Relaxed structures: Pa-3 PtP2(100) on Pnma CaSnO3(010)

1 cell of PtP2(100) on 1 of CaSnO3(010), with [001] along [001]; the film is strained by −0.5% and −3.5% in the plane and +0.9% along its normal. The learned potential PET-MAD placed the film on the substrate, for up to three pairs of terminations. DFT then relaxed up to 6 Å on each side of the interface, with the rest of the substrate held and the rest of the film rigid, and the same atoms of each slab alone.

The interface (10 Ca, 30 O, 32 P, 16 Pt and 10 Sn atoms), relaxed in r2SCAN+rVV10:
98
Lattice="5.5101 0 0 0 5.6828 0 0 0 56" pbc="T T F"
O 3.226 2.615 7.376
O 5.038 5.455 7.378
Ca 2.883 0.353 7.566
Ca 5.385 3.196 7.566
O 1.038 1.751 8.942
O 1.718 4.591 8.943
Sn 0.018 0.011 9.334
Sn 2.738 2.852 9.333
O 3.804 1.102 9.755
O 4.463 3.944 9.755
O 0.571 0.222 11.308
Ca 5.439 2.531 11.322
O 2.184 3.063 11.308
Ca 2.826 5.372 11.322
O 3.842 1.141 12.851
O 4.423 3.982 12.851
Sn 0 0 13.276
Sn 2.755 2.841 13.276
O 1.087 1.7 13.702
O 1.668 4.542 13.702
Ca 2.678 0.306 15.248
O 3.325 2.624 15.248
Ca 0.077 3.147 15.248
O 4.94 5.465 15.248
O 1.087 1.7 16.794
O 1.668 4.542 16.794
Sn 0 0 17.219
Sn 2.755 2.841 17.219
O 3.842 1.141 17.645
O 4.423 3.982 17.645
O 0.57 0.218 19.19
Ca 5.433 2.535 19.19
O 2.185 3.059 19.19
Ca 2.832 5.377 19.19
O 3.839 1.137 20.75
O 4.434 3.987 20.753
Sn 2.763 2.852 21.144
Sn 5.506 0.01 21.187
O 1.087 1.721 21.505
O 1.679 4.558 21.505
Ca 2.693 0.318 23.012
Ca 0.084 3.137 23.036
O 3.397 2.617 23.117
O 4.903 5.474 23.213
O 1.577 4.469 24.316
O 1.217 1.595 24.374
Sn 2.659 2.952 24.988
Sn 0.205 5.662 25.192
O 3.886 1.263 25.745
O 4.249 4.053 25.758
P 4.263 1.384 27.311
P 1.585 2.835 27.286
Pt 0.859 0.67 27.833
Pt 3.716 3.541 27.955
P 3.031 0.058 28.472
P 0.366 4.174 28.46
P 0.334 1.36 30.08
P 3.099 2.948 30.095
Pt 3.67 0.739 30.715
Pt 0.934 3.576 30.722
P 1.512 0.102 31.373
P 4.286 4.217 31.376
P 4.266 1.358 32.954
P 1.514 2.945 32.952
Pt 0.922 0.729 33.601
Pt 3.679 3.572 33.599
P 3.09 0.1 34.247
P 0.334 4.196 34.246
P 0.334 1.357 35.836
P 3.09 2.942 35.835
Pt 3.679 0.73 36.483
Pt 0.923 3.571 36.483
P 1.515 0.105 37.132
P 4.266 4.201 37.13
P 4.266 1.358 38.72
P 1.514 2.945 38.718
Pt 0.922 0.729 39.367
Pt 3.679 3.572 39.365
P 3.09 0.1 40.013
P 0.334 4.196 40.013
P 0.334 1.357 41.602
P 3.09 2.942 41.601
Pt 3.679 0.73 42.249
Pt 0.923 3.571 42.249
P 1.515 0.105 42.899
P 4.266 4.201 42.896
P 4.268 1.374 44.484
P 1.514 2.939 44.485
Pt 0.912 0.74 45.113
Pt 3.668 3.572 45.115
P 3.073 0.102 45.757
P 0.319 4.21 45.758
P 0.329 1.362 47.431
P 3.081 2.953 47.432
Pt 3.656 0.696 47.913
Pt 0.897 3.617 47.914
P 1.555 0.062 48.648
P 4.31 4.254 48.651

The strained slab of Pa-3 PtP2(100) alone (32 P and 16 Pt atoms), relaxed in r2SCAN+rVV10:
48
Lattice="5.5101 0 0 0 5.6828 0 0 0 34.56" pbc="T T F"
P 4.388 1.368 6.526
P 1.633 2.911 6.526
Pt 0.964 0.751 7.313
Pt 3.719 3.528 7.312
P 3.157 0.114 7.788
P 0.402 4.166 7.787
P 0.336 1.344 9.421
P 3.091 2.935 9.421
Pt 3.689 0.713 10.067
Pt 0.934 3.566 10.066
P 1.526 0.083 10.718
P 4.282 4.196 10.716
P 4.272 1.346 12.309
P 1.521 2.933 12.306
Pt 0.929 0.717 12.956
Pt 3.685 3.559 12.954
P 3.096 0.088 13.602
P 0.34 4.184 13.601
P 0.341 1.345 15.191
P 3.096 2.93 15.19
Pt 3.685 0.718 15.838
Pt 0.929 3.559 15.838
P 1.522 0.092 16.487
P 4.272 4.189 16.485
P 4.272 1.346 18.075
P 1.521 2.933 18.073
Pt 0.929 0.717 18.722
Pt 3.685 3.559 18.72
P 3.096 0.088 19.368
P 0.34 4.184 19.368
P 0.341 1.345 20.957
P 3.096 2.93 20.956
Pt 3.685 0.718 21.604
Pt 0.929 3.559 21.604
P 1.522 0.092 22.254
P 4.272 4.189 22.251
P 4.274 1.362 23.839
P 1.521 2.927 23.84
Pt 0.918 0.727 24.468
Pt 3.675 3.56 24.47
P 3.08 0.09 25.112
P 0.325 4.198 25.113
P 0.335 1.35 26.786
P 3.088 2.941 26.787
Pt 3.662 0.684 27.268
Pt 0.904 3.605 27.269
P 1.562 0.05 28.003
P 4.316 4.242 28.006

The interface (10 Ca, 30 O, 32 P, 16 Pt and 10 Sn atoms), relaxed in r2SCAN+rVV10:
98
Lattice="5.5101 0 0 0 5.6828 0 0 0 56" pbc="T T F"
O 3.768 1.106 7.093
O 4.495 3.949 7.092
Sn 5.419 0.029 7.504
Sn 2.847 2.871 7.503
O 1.173 1.613 7.841
O 1.582 4.454 7.843
Ca 2.654 0.288 9.375
Ca 0.101 3.129 9.375
O 3.332 2.624 9.457
O 4.933 5.465 9.458
O 1.091 1.69 10.961
O 1.663 4.531 10.962
Sn 2.755 2.835 11.416
Sn 0 5.676 11.416
O 3.842 1.141 11.839
O 4.423 3.982 11.839
O 0.57 0.218 13.385
Ca 5.433 2.535 13.385
O 2.185 3.059 13.385
Ca 2.832 5.377 13.385
O 3.842 1.141 14.931
O 4.423 3.982 14.931
Sn 0 0 15.357
Sn 2.755 2.841 15.357
O 1.087 1.7 15.782
O 1.668 4.542 15.782
Ca 2.678 0.306 17.328
O 3.325 2.624 17.328
Ca 0.077 3.147 17.328
O 4.94 5.465 17.328
O 1.087 1.7 18.874
O 1.668 4.542 18.874
Sn 0 0 19.299
Sn 2.755 2.841 19.299
O 3.842 1.141 19.725
O 4.423 3.982 19.725
Ca 5.418 2.51 21.199
O 0.599 0.219 21.309
O 2.143 3.067 21.252
Ca 2.862 5.382 21.276
O 3.921 1.198 22.788
O 4.463 3.909 22.775
Sn 2.764 2.82 23.157
Sn 0.037 5.665 23.292
O 1.758 4.482 23.748
O 1.265 1.628 23.851
Ca 0.06 3.183 25.112
O 4.88 5.356 25.105
Ca 2.747 0.248 25.388
O 3.542 2.408 25.938
P 3.879 2.651 27.514
P 1.194 4.146 27.521
Pt 0.497 2.003 28.174
Pt 3.265 4.79 28.239
P 2.635 1.33 28.726
P 5.425 5.465 28.67
P 5.358 2.682 30.369
P 2.589 4.233 30.409
Pt 3.193 2.033 31.013
Pt 0.436 4.88 31.02
P 1.021 1.409 31.657
P 3.787 5.505 31.665
P 3.769 2.665 33.249
P 1.017 4.252 33.247
Pt 0.425 2.036 33.896
Pt 3.182 4.879 33.895
P 2.593 1.407 34.542
P 5.346 5.503 34.542
P 5.347 2.664 36.131
P 2.593 4.25 36.13
Pt 3.182 2.037 36.778
Pt 0.426 4.879 36.779
P 1.018 1.412 37.428
P 3.768 5.508 37.426
P 3.769 2.665 39.016
P 1.017 4.252 39.014
Pt 0.425 2.036 39.663
Pt 3.182 4.879 39.661
P 2.593 1.407 40.309
P 5.346 5.503 40.309
P 5.347 2.664 41.898
P 2.593 4.25 41.897
Pt 3.182 2.037 42.545
Pt 0.426 4.879 42.545
P 1.018 1.412 43.194
P 3.768 5.508 43.192
P 3.771 2.681 44.78
P 1.017 4.246 44.781
Pt 0.415 2.046 45.409
Pt 3.171 4.879 45.411
P 2.576 1.409 46.053
P 5.332 5.517 46.053
P 5.341 2.669 47.727
P 2.584 4.26 47.728
Pt 3.159 2.003 48.209
Pt 0.4 4.924 48.21
P 1.058 1.369 48.944
P 3.813 5.561 48.946
